Relaxed structures: P-62m TaN(10-10) on P42/mnm TaO2(100)

1 cell of TaN(10-10) on 1 of TaO2(100), with [0001] along [001]; the film is strained by −1.8% and −4.7% in the plane and +2.9% along its normal. The learned potential PET-MAD placed the film on the substrate, for up to three pairs of terminations. DFT then relaxed up to 6 Å on each side of the interface, with the rest of the substrate held and the rest of the film rigid, and the same atoms of each slab alone.

The slab of P42/mnm TaO2(100) alone (10 O and 5 Ta atoms), relaxed in r2SCAN+rVV10:
15
Lattice="2.8534 0 0 0 4.948 0 0 0 25.6" pbc="T T F"
O 1.43 0.385 6.714
Ta 0.005 4.895 7.95
O 1.429 3.616 8.643
O 2.849 1.283 9.301
Ta 1.426 2.454 10.327
O 2.849 3.616 11.296
O 1.424 1.103 11.748
Ta 0 0 12.793
O 1.426 3.835 13.814
O 2.851 1.333 14.318
Ta 1.425 2.495 15.243
O 2.851 3.662 16.333
O 1.424 1.326 16.961
Ta 2.851 0.059 17.656
O 1.424 4.586 18.868

The strained slab of P-62m TaN(10-10) alone (9 N and 9 Ta atoms), relaxed in r2SCAN+rVV10:
18
Lattice="2.8534 0 0 0 4.948 0 0 0 25.92" pbc="T T F"
N 1.421 1.311 6.409
Ta 2.847 2.469 6.981
Ta 1.421 0.159 8.211
N 1.421 3.121 8.445
Ta 2.847 2.554 9.903
N 1.421 0.984 10.102
N 1.421 3.5 11.163
Ta 2.847 0.074 11.433
N 1.42 0.573 12.96
Ta 1.422 2.56 12.958
Ta 2.847 0.055 14.499
N 1.42 3.467 14.772
N 1.421 0.98 15.802
Ta 2.847 2.526 16.033
N 1.42 3.056 17.548
Ta 1.421 0.107 17.664
Ta 2.847 2.399 18.989
N 1.422 1.105 19.408

The interface (9 N, 10 O and 14 Ta atoms), relaxed in r2SCAN+rVV10:
33
Lattice="2.8534 0 0 0 4.948 0 0 0 38.4" pbc="T T F"
O 1.43 0.385 6.699
Ta 0.005 4.895 7.935
O 1.429 3.616 8.628
O 2.849 1.283 9.285
Ta 1.426 2.454 10.311
O 2.849 3.616 11.281
O 1.424 1.103 11.732
Ta 0 0 12.777
O 1.425 3.841 13.708
O 2.85 1.428 14.175
Ta 1.424 2.457 15.288
O 2.851 3.672 16.027
O 1.424 1.021 16.621
Ta 2.851 4.945 17.793
O 1.424 3.357 18.061
N 1.424 0.854 19.332
Ta 2.85 2.507 19.377
N 1.424 3.417 20.638
Ta 2.85 0.001 20.85
N 1.424 0.516 22.384
Ta 1.424 2.511 22.421
Ta 2.85 0.033 23.913
N 1.424 3.458 24.222
N 1.424 0.972 25.192
Ta 2.85 2.511 25.489
Ta 1.425 0.06 27.012
N 1.423 3.019 27.022
Ta 2.851 2.489 28.547
N 1.424 0.947 28.822
N 1.425 3.401 29.899
Ta 2.852 0.056 30.151
N 1.423 0.654 31.547
Ta 1.432 2.536 31.694

The strained slab of P-62m TaN(10-10) alone (9 N and 9 Ta atoms), relaxed in r2SCAN+rVV10:
18
Lattice="2.8534 0 0 0 4.948 0 0 0 25.6" pbc="T T F"
Ta 2.848 2.405 6.653
N 1.421 0.953 6.816
N 1.421 3.475 7.743
Ta 2.848 0.031 8.121
N 1.421 0.549 9.63
Ta 1.421 2.542 9.59
Ta 2.848 0.04 11.152
N 1.421 3.458 11.414
N 1.421 0.986 12.408
Ta 2.848 2.525 12.705
Ta 1.423 0.074 14.228
N 1.421 3.033 14.238
Ta 2.849 2.502 15.762
N 1.421 0.961 16.037
N 1.423 3.415 17.114
Ta 2.849 0.07 17.367
N 1.42 0.668 18.763
Ta 1.43 2.55 18.909

The interface (9 N, 10 O and 14 Ta atoms), relaxed in r2SCAN+rVV10:
33
Lattice="2.8534 0 0 0 4.948 0 0 0 38.4" pbc="T T F"
O 1.43 0.385 6.934
Ta 0.005 4.895 8.17
O 1.429 3.616 8.863
O 2.849 1.283 9.521
Ta 1.426 2.454 10.547
O 2.849 3.616 11.516
O 1.424 1.103 11.967
Ta 0 0 13.012
O 1.425 3.825 13.9
O 2.85 1.43 14.431
Ta 1.424 2.465 15.538
O 2.851 3.733 16.131
O 1.424 1.024 16.906
O 1.424 3.443 18.018
Ta 2.851 4.907 18.042
N 1.424 0.451 19.593
Ta 1.424 2.441 19.689
Ta 2.851 4.892 21.142
N 1.424 3.367 21.48
N 1.424 0.884 22.431
Ta 2.851 2.41 22.73
Ta 1.424 4.895 24.246
N 1.424 2.897 24.256
Ta 2.851 2.398 25.769
N 1.424 0.859 26.067
N 1.424 3.333 27.039
Ta 2.851 4.864 27.342
Ta 1.426 2.41 28.848
N 1.424 0.404 28.89
Ta 0 4.794 30.411
N 1.425 3.245 30.749
N 1.427 0.714 31.755
Ta 2.85 2.164 31.784

The strained slab of P-62m TaN(10-10) alone (9 N and 9 Ta atoms), relaxed in r2SCAN+rVV10:
18
Lattice="2.8534 0 0 0 4.948 0 0 0 25.6" pbc="T T F"
N 1.424 0.14 6.833
Ta 1.424 2.061 6.758
Ta 2.85 4.572 8.229
N 1.424 2.987 8.535
N 1.424 0.533 9.583
Ta 2.85 2.059 9.843
N 1.424 2.555 11.374
Ta 1.423 4.552 11.379
Ta 2.85 2.063 12.895
N 1.423 0.523 13.193
N 1.424 2.997 14.164
Ta 2.85 4.528 14.468
N 1.423 0.068 16.016
Ta 1.425 2.074 15.973
Ta 2.853 4.458 17.536
N 1.424 2.909 17.875
N 1.426 0.378 18.88
Ta 2.849 1.828 18.91
